Relaxed crystal structures

K3VO4 (P213), relaxed in r2SCAN+U:
{"group": "P2_13", "cell": {"a": 8.268}, "sites": [["K", "4a", 0.2855, 0.2855, 0.2855], ["K", "4a", 0.5337, 0.5337, 0.5337], ["K", "4a", 0.7615, 0.7615, 0.7615], ["V", "4a", -0.0139, -0.0139, -0.0139], ["O", "4a", 0.1047, 0.1047, 0.1047], ["O", "12b", 0.0401, 0.0045, 0.7859]]}

K2GaVO4 (Pbca), relaxed in r2SCAN+U:
{"group": "Pbca", "cell": {"a": 5.579, "b": 11.196, "c": 15.945}, "sites": [["K", "8c", 0.7628, 0.0144, 0.063], ["K", "8c", 0.8021, 0.267, 0.1852], ["Ga", "8c", 0.2714, 0.0068, 0.1906], ["V", "8c", 0.2875, 0.2625, 0.0664], ["O", "8c", 0.5721, 0.306, 0.0118], ["O", "8c", 0.1432, 0.4094, 0.1017], ["O", "8c", 0.046, 0.4726, 0.2847], ["O", "8c", 0.3285, 0.1644, 0.1621]]}

Na3Ga2V3O12 (C2/c), relaxed in r2SCAN+U:
{"group": "C2/c", "cell": {"a": 12.007, "b": 12.742, "c": 6.752, "beta": 111.5}, "sites": [["Na", "4b", 0.5, 0, 0], ["Na", "4e", 0, 0.9903, 0.25], ["Na", "4e", 0, 0.2674, 0.25], ["Ga", "8f", 0.2841, 0.6608, 0.3752], ["V", "4e", 0, 0.7198, 0.25], ["V", "8f", 0.2382, 0.8943, 0.1221], ["O", "8f", 0.4532, 0.7021, 0.5272], ["O", "8f", 0.112, 0.6373, 0.248], ["O", "8f", 0.3219, 0.6679, 0.1201], ["O", "8f", 0.1206, 0.4185, 0.3274], ["O", "8f", 0.2307, 0.8194, 0.3397], ["O", "8f", 0.3363, 0.5134, 0.4059]]}

K3Ga2V3O12 (C2/c), relaxed in r2SCAN+U:
{"group": "C2/c", "cell": {"a": 12.927, "b": 13.002, "c": 6.854, "beta": 111.71}, "sites": [["K", "4b", 0.5, 0, 0], ["K", "4e", 0, 1.0027, 0.25], ["K", "4e", 0, 0.2586, 0.25], ["Ga", "8f", 0.2724, 0.6637, 0.3692], ["V", "4e", 0, 0.735, 0.25], ["V", "8f", 0.2477, 0.8955, 0.1278], ["O", "8f", 0.4395, 0.6865, 0.5363], ["O", "8f", 0.1048, 0.6584, 0.2324], ["O", "8f", 0.3101, 0.6622, 0.1157], ["O", "8f", 0.1227, 0.4157, 0.333], ["O", "8f", 0.2448, 0.82, 0.349], ["O", "8f", 0.3112, 0.5158, 0.3897]]}

K2GaV3O10 (Pna21), relaxed in r2SCAN+U:
{"group": "Pna2_1", "cell": {"a": 13.126, "b": 6.576, "c": 10.748}, "sites": [["K", "4a", 0.3799, 0.7729, 0.312], ["K", "4a", 0.1058, 0.7091, 0.0661], ["Ga", "4a", 0.2473, 0.2603, 0.2624], ["V", "4a", 0.3654, 0.5036, 0.0144], ["V", "4a", 0.5004, 0.3238, 0.2662], ["V", "4a", 0.1843, 0.5088, 0.5159], ["O", "4a", 0.483, 0.4923, 0.1484], ["O", "4a", 0.5136, 0.463, 0.3997], ["O", "4a", 0.392, 0.1799, 0.2843], ["O", "4a", 0.6045, 0.1699, 0.2431], ["O", "4a", 0.217, 0.9669, 0.6344], ["O", "4a", 0.2168, 0.055, 0.3988], ["O", "4a", 0.1112, 0.2987, 0.5462], ["O", "4a", 0.1116, 0.7235, 0.4891], ["O", "4a", 0.2623, 0.5443, 0.6396], ["O", "4a", 0.2631, 0.4608, 0.3942]]}

KGaV2O7 (P21/c), relaxed in r2SCAN+U:
{"group": "P2_1/c", "cell": {"a": 7.975, "b": 10.098, "c": 8.676, "beta": 109.86}, "sites": [["K", "4e", 0.1678, 0.3228, 0.062], ["Ga", "4e", 0.2375, 0.5985, 0.7615], ["V", "4e", 0.4469, 0.6321, 0.1985], ["V", "4e", 0.1357, 0.5888, 0.3306], ["O", "4e", 0.0917, 0.7398, 0.243], ["O", "4e", 0.3323, 0.6093, -0.0011], ["O", "4e", 0.6595, 0.5791, 0.2435], ["O", "4e", 0.1435, 0.5939, 0.5249], ["O", "4e", 0.9716, 0.4896, 0.2126], ["O", "4e", 0.4464, 0.7922, 0.2574], ["O", "4e", 0.3396, 0.5336, 0.3103]]}

KGa2VO6 (I41/a), relaxed in r2SCAN+U:
{"group": "I4_1/a", "origin": 2, "cell": {"a": 13.529, "c": 14.585}, "sites": [["K", "16f", 0.3529, 0.3758, 0.0952], ["Ga", "16f", 0.0455, 0.4006, 0.1638], ["V", "16f", 0.1622, 0.6228, 0.1284], ["Ga", "16f", 0.3936, 0.6469, 0.0868], ["O", "16f", 0.145, 0.3336, 0.1126], ["O", "16f", 0.0751, 0.5333, 0.1387], ["O", "16f", 0.1595, 0.6905, 0.2277], ["O", "16f", 0.1322, 0.7013, 0.0416], ["O", "16f", 0.2776, 0.5728, 0.1099], ["O", "16f", 0.4743, 0.615, 0.1806]]}

KGaV2O7 (P21/c), relaxed in r2SCAN+U:
{"group": "P2_1/c", "cell": {"a": 8.193, "b": 8, "c": 10.053, "beta": 112.54}, "sites": [["K", "4e", 0.3031, 0.4621, 0.3163], ["Ga", "4e", 0.2583, 0.0085, 0.241], ["V", "4e", 0.062, 0.2383, 0.4493], ["V", "4e", 0.674, 0.1957, 0.4566], ["O", "4e", 0.1871, 0.1336, 0.3782], ["O", "4e", 0.1909, 0.2933, 0.6199], ["O", "4e", 0.9824, 0.4123, 0.3525], ["O", "4e", 0.8687, 0.1216, 0.437], ["O", "4e", 0.5007, 0.0912, 0.3392], ["O", "4e", 0.6849, 0.188, 0.6284], ["O", "4e", 0.6621, 0.3992, 0.4052]]}

KGaV2O7 (P21), relaxed in r2SCAN+U:
{"group": "P2_1", "cell": {"a": 8.133, "b": 8.236, "c": 5.875, "beta": 97.61}, "sites": [["K", "2a", 0.0885, 0.165, 0.518], ["Ga", "2a", 0.749, 0.0213, -0.0079], ["V", "2a", 0.8897, 0.3776, 0.9301], ["V", "2a", 0.5975, 0.6701, 0.9184], ["O", "2a", 0.7358, 0.5206, 0.8233], ["O", "2a", 0.9242, 0.3804, 0.2075], ["O", "2a", 0.6299, 0.6759, 0.1932], ["O", "2a", 0.8379, 0.1841, 0.8299], ["O", "2a", 0.6528, 0.8569, 0.8127], ["O", "2a", 0.0695, 0.4357, 0.8189], ["O", "2a", 0.3931, 0.6164, 0.8322]]}
